Relaxed structures: P63mc CdSe(10-10) on P42/n Ag4SiO4(101)

2 cells of CdSe(10-10) on 1 of Ag4SiO4(101), with [0001] along [010]; the film is strained by +4.9% and +1.1% in the plane and −2.8% along its normal. The learned potential PET-MAD placed the film on the substrate, for up to three pairs of terminations. DFT then relaxed up to 6 Å on each side of the interface, with the rest of the substrate held and the rest of the film rigid, and the same atoms of each slab alone.

The interface (48 Ag, 24 Cd, 48 O, 24 Se and 12 Si atoms), relaxed in r2SCAN+rVV10:
156
Lattice="7.3961 0 0 0 8.7504 0 0 0 57.6" pbc="T T F"
O 0.759 3.264 6.9
Ag 1.616 1.443 7.084
Ag 5.052 5.008 7.134
O 2.464 8.317 7.255
O 4.976 0.315 7.755
Ag 4.138 2.467 7.847
Ag 0.98 6.978 7.835
O 7.091 5.389 8.161
Si 0.152 3.791 8.286
Si 3.741 8.165 8.288
O 4.182 6.602 8.423
O 6.176 2.993 8.719
Ag 2.92 4.978 8.989
Ag 6.529 0.443 9.167
O 1.25 3.72 9.514
O 3.211 8.69 9.773
Ag 2.342 1.916 9.883
Ag 6.147 6.161 9.988
Ag 5.088 3.384 10.53
O 0.452 0.692 10.817
Ag 1.316 7.492 10.928
O 2.425 5.73 11.275
Ag 4.534 0.236 11.392
O 4.966 6.502 11.75
Ag 0.804 4.439 11.816
O 6.903 2.802 12.176
Si 0 1.245 12.288
Si 3.698 5.62 12.288
O 4.191 4.064 12.4
O 6.14 0.334 12.808
Ag 2.895 2.44 12.812
Ag 6.593 6.607 13.143
O 1.256 1.167 13.334
O 3.205 6.187 13.742
Ag 2.408 8.172 13.67
Ag 6.106 3.588 14
Ag 4.989 0.779 14.528
O 0.493 6.93 14.786
Ag 1.29 4.945 14.858
O 2.442 3.2 15.194
Ag 4.501 6.51 15.386
Ag 0.803 1.926 15.716
O 4.954 4.033 15.72
O 6.903 0.303 16.128
Si 3.698 3.121 16.24
Si 0 7.497 16.24
O 4.191 1.565 16.352
O 6.14 6.585 16.76
Ag 2.895 8.692 16.765
Ag 6.593 4.108 17.095
O 1.256 7.418 17.287
Ag 2.408 5.673 17.622
O 3.205 3.688 17.695
Ag 6.106 1.089 17.953
Ag 4.989 7.03 18.48
O 0.493 4.431 18.738
Ag 1.29 2.446 18.811
O 2.442 0.701 19.146
Ag 4.501 4.011 19.338
O 4.954 1.534 19.673
Ag 0.803 8.178 19.668
O 6.903 6.555 20.081
Si 3.698 0.623 20.193
Si 0 4.998 20.193
O 4.191 7.816 20.305
O 6.14 4.086 20.713
Ag 2.895 6.193 20.717
Ag 6.593 1.609 21.047
O 1.256 4.919 21.239
O 3.205 1.189 21.647
Ag 2.408 3.174 21.575
Ag 6.106 7.341 21.905
Ag 4.989 4.531 22.433
O 0.493 1.933 22.691
Ag 1.29 8.698 22.763
O 2.442 6.953 23.099
Ag 4.501 1.512 23.29
Ag 0.803 5.679 23.62
O 4.954 7.786 23.625
O 6.903 4.056 24.033
Si 0 2.499 24.145
Si 3.698 6.874 24.145
O 4.191 5.317 24.257
O 6.139 1.595 24.669
Ag 2.9 3.685 24.661
Ag 6.63 7.876 24.981
O 1.264 2.403 25.173
Ag 2.436 0.664 25.485
O 3.222 7.428 25.608
Ag 6.015 4.772 25.884
Ag 4.942 1.966 26.406
Ag 1.257 6.148 26.596
O 0.593 8.205 26.603
O 2.348 4.362 27.026
Ag 4.583 7.664 27.219
Ag 0.688 3.111 27.487
O 4.821 5.224 27.582
O 6.815 1.463 27.943
Si 7.365 8.69 28.044
Si 3.582 4.325 28.113
O 4.117 2.772 28.263
O 6.234 7.651 28.537
Ag 2.813 1.195 28.553
Ag 6.795 5.476 28.854
O 1.248 8.663 29.136
Ag 2.314 6.819 29.206
Ag 6.13 2.809 29.627
O 3.059 4.872 29.562
Se 5.818 0.392 31.158
Cd 1.599 4.583 31.214
Cd 0.991 0.261 31.413
Se 6.314 4.69 31.374
Se 2.389 2.353 32.324
Cd 5.045 6.931 32.305
Se 2.353 6.902 32.353
Cd 5.083 2.475 32.508
Cd 1.393 2.522 34.79
Cd 1.333 6.886 34.824
Se 6.033 6.881 34.808
Se 6.096 2.522 34.929
Se 2.349 0.328 35.978
Cd 5.059 0.323 35.994
Se 2.349 4.703 35.978
Cd 5.059 4.698 35.994
Cd 1.361 0.328 38.448
Cd 1.361 4.703 38.448
Se 6.047 0.324 38.465
Se 6.047 4.699 38.465
Se 2.349 2.515 39.623
Cd 5.059 2.511 39.64
Se 2.349 6.89 39.623
Cd 5.059 6.886 39.64
Cd 1.361 2.515 42.093
Se 6.047 2.511 42.11
Cd 1.361 6.891 42.093
Se 6.047 6.886 42.11
Se 2.349 0.328 43.268
Cd 5.059 0.323 43.285
Se 2.349 4.703 43.268
Cd 5.059 4.698 43.285
Cd 1.361 0.328 45.738
Cd 1.361 4.703 45.738
Se 6.047 0.324 45.755
Se 6.047 4.699 45.755
Se 2.327 2.515 46.912
Cd 5.031 2.51 46.886
Se 2.327 6.891 46.912
Cd 5.031 6.885 46.886
Cd 1.368 2.513 49.432
Se 5.96 2.513 49.405
Cd 1.368 6.888 49.432
Se 5.96 6.888 49.405
Cd 4.565 0.325 49.921
Cd 4.565 4.7 49.921
Se 2.139 0.326 50.686
Se 2.139 4.701 50.686

The strained slab of P63mc CdSe(10-10) alone (24 Cd and 24 Se atoms), relaxed in r2SCAN+rVV10:
48
Lattice="7.3961 0 0 0 8.7504 0 0 0 33.6" pbc="T T F"
Se 5.847 0.334 6.983
Se 5.849 4.71 6.983
Cd 0.875 0.336 7.749
Cd 0.877 4.71 7.747
Cd 5.074 2.521 8.234
Cd 5.073 6.897 8.234
Se 2.269 2.523 8.262
Se 2.268 6.898 8.261
Cd 1.34 2.522 10.78
Se 6.033 2.52 10.755
Cd 1.34 6.897 10.78
Se 6.033 6.896 10.754
Se 2.356 0.336 11.909
Cd 5.066 0.331 11.926
Se 2.356 4.711 11.909
Cd 5.066 4.706 11.926
Cd 1.368 0.336 14.379
Se 6.054 0.332 14.396
Cd 1.368 4.711 14.379
Se 6.054 4.707 14.396
Se 2.356 2.523 15.554
Cd 5.066 2.519 15.571
Se 2.356 6.899 15.554
Cd 5.066 6.894 15.571
Cd 1.368 2.523 18.025
Se 6.054 2.519 18.041
Cd 1.368 6.899 18.025
Se 6.054 6.895 18.041
Se 2.356 0.336 19.2
Cd 5.066 0.331 19.216
Se 2.356 4.711 19.2
Cd 5.066 4.706 19.216
Cd 1.368 0.336 21.67
Se 6.054 0.332 21.686
Cd 1.368 4.711 21.67
Se 6.054 4.707 21.686
Se 2.334 2.524 22.843
Cd 5.038 2.518 22.818
Se 2.334 6.899 22.843
Cd 5.038 6.893 22.818
Se 5.967 2.521 25.336
Se 5.967 6.896 25.336
Cd 1.375 2.521 25.363
Cd 1.375 6.896 25.363
Cd 4.572 0.333 25.852
Cd 4.572 4.708 25.852
Se 2.146 0.334 26.617
Se 2.146 4.709 26.617

The interface (48 Ag, 24 Cd, 48 O, 24 Se and 12 Si atoms), relaxed in r2SCAN+rVV10:
156
Lattice="7.3961 0 0 0 8.7504 0 0 0 57.6" pbc="T T F"
Ag 6.712 8.604 6.75
O 0.667 3.166 6.901
Ag 1.577 1.387 7.085
O 2.452 8.267 7.245
Ag 1.083 6.804 7.734
O 4.871 0.406 7.761
Ag 4.123 2.648 7.916
O 7.098 5.382 8.157
Si 0.122 3.794 8.283
Si 3.706 8.124 8.319
O 4.222 6.611 8.406
O 6.191 2.985 8.812
Ag 2.97 5.006 8.96
Ag 6.347 0.577 9.378
O 1.305 3.734 9.457
O 3.192 8.706 9.781
Ag 2.32 1.918 9.865
Ag 6.059 6.109 9.926
Ag 5.09 3.403 10.588
O 0.46 0.684 10.867
Ag 1.295 7.472 10.978
O 2.426 5.729 11.316
Ag 4.45 0.204 11.497
Ag 0.807 4.42 11.79
O 4.973 6.487 11.772
O 6.903 2.802 12.218
Si 0 1.245 12.33
Si 3.698 5.62 12.33
O 4.191 4.064 12.442
O 6.14 0.334 12.85
Ag 2.895 2.44 12.854
Ag 6.593 6.607 13.184
O 1.256 1.167 13.376
Ag 2.408 8.172 13.712
O 3.205 6.187 13.784
Ag 6.106 3.588 14.042
Ag 4.989 0.779 14.57
O 0.493 6.93 14.828
Ag 1.29 4.945 14.9
O 2.442 3.2 15.236
Ag 4.501 6.51 15.428
Ag 0.803 1.926 15.758
O 4.954 4.033 15.762
O 6.903 0.303 16.17
Si 3.698 3.121 16.282
Si 0 7.497 16.282
O 4.191 1.565 16.394
O 6.14 6.585 16.802
Ag 2.895 8.692 16.807
Ag 6.593 4.108 17.137
O 1.256 7.418 17.329
O 3.205 3.688 17.737
Ag 2.408 5.673 17.664
Ag 6.106 1.089 17.995
Ag 4.989 7.03 18.522
O 0.493 4.431 18.78
Ag 1.29 2.446 18.853
O 2.442 0.701 19.188
Ag 4.501 4.011 19.38
O 4.954 1.534 19.715
Ag 0.803 8.178 19.71
O 6.903 6.555 20.123
Si 3.698 0.623 20.235
Si 0 4.998 20.235
O 4.191 7.816 20.347
O 6.14 4.086 20.755
Ag 2.895 6.193 20.759
Ag 6.593 1.609 21.089
O 1.256 4.919 21.281
Ag 2.408 3.174 21.617
O 3.205 1.189 21.689
Ag 6.106 7.341 21.947
Ag 4.989 4.531 22.475
O 0.493 1.933 22.733
Ag 1.29 8.698 22.805
O 2.442 6.953 23.141
Ag 4.501 1.512 23.332
Ag 0.803 5.679 23.663
O 4.954 7.786 23.667
O 6.903 4.056 24.075
Si 0 2.499 24.187
Si 3.698 6.874 24.187
O 4.191 5.317 24.299
O 6.114 1.64 24.724
Ag 2.896 3.714 24.759
Ag 6.603 7.877 24.987
O 1.283 2.41 25.206
Ag 2.372 0.638 25.578
O 3.202 7.415 25.651
Ag 6.083 4.69 25.926
Ag 4.908 1.868 26.63
O 0.496 7.996 26.625
Ag 1.393 6.024 26.675
Ag 4.564 7.659 27.229
O 2.574 4.316 27.305
Ag 0.821 3.136 27.624
O 6.898 1.517 27.742
O 5.083 5.144 27.688
Si 7.381 0.009 27.996
Si 3.817 4.385 28.37
O 6.139 7.88 28.627
Ag 2.818 1.276 28.687
O 4.239 2.836 28.788
Ag 7.002 5.489 28.845
O 1.267 8.668 29.024
Ag 2.257 6.872 29.326
O 3.417 5.188 29.728
Ag 4.856 8.325 30.264
Cd 4.775 2.332 30.933
Se 7.284 1.778 31.028
Se 7.056 5.943 31.372
Cd 4.386 5.792 31.653
Cd 0.592 8.309 32.233
Se 3.39 8.234 32.31
Cd 0.659 3.767 32.487
Se 3.346 3.623 32.655
Se 7.197 8.142 34.825
Cd 4.495 8.157 34.821
Cd 4.527 3.75 35.012
Se 7.168 3.76 34.977
Se 3.477 1.574 36.039
Se 3.477 5.949 36.039
Cd 0.767 1.569 36.056
Cd 0.767 5.945 36.056
Cd 4.465 1.574 38.51
Se 7.175 1.57 38.526
Cd 4.465 5.949 38.51
Se 7.175 5.945 38.526
Cd 0.767 3.757 39.701
Se 3.477 3.762 39.685
Cd 0.767 8.132 39.701
Se 3.477 8.137 39.685
Cd 4.465 3.762 42.155
Se 7.175 3.758 42.172
Cd 4.465 8.137 42.155
Se 7.175 8.133 42.172
Cd 0.767 1.569 43.346
Se 3.477 1.574 43.33
Cd 0.767 5.945 43.346
Se 3.477 5.949 43.33
Cd 4.465 1.574 45.8
Se 7.175 1.57 45.817
Cd 4.465 5.949 45.8
Se 7.175 5.945 45.817
Cd 0.795 3.756 46.948
Cd 0.795 8.132 46.948
Se 3.499 3.762 46.974
Se 3.499 8.137 46.974
Cd 4.458 3.759 49.494
Se 7.263 3.759 49.467
Cd 4.458 8.134 49.494
Se 7.263 8.134 49.467
Cd 1.261 1.571 49.982
Cd 1.261 5.946 49.982
Se 3.687 1.572 50.747
Se 3.687 5.947 50.747
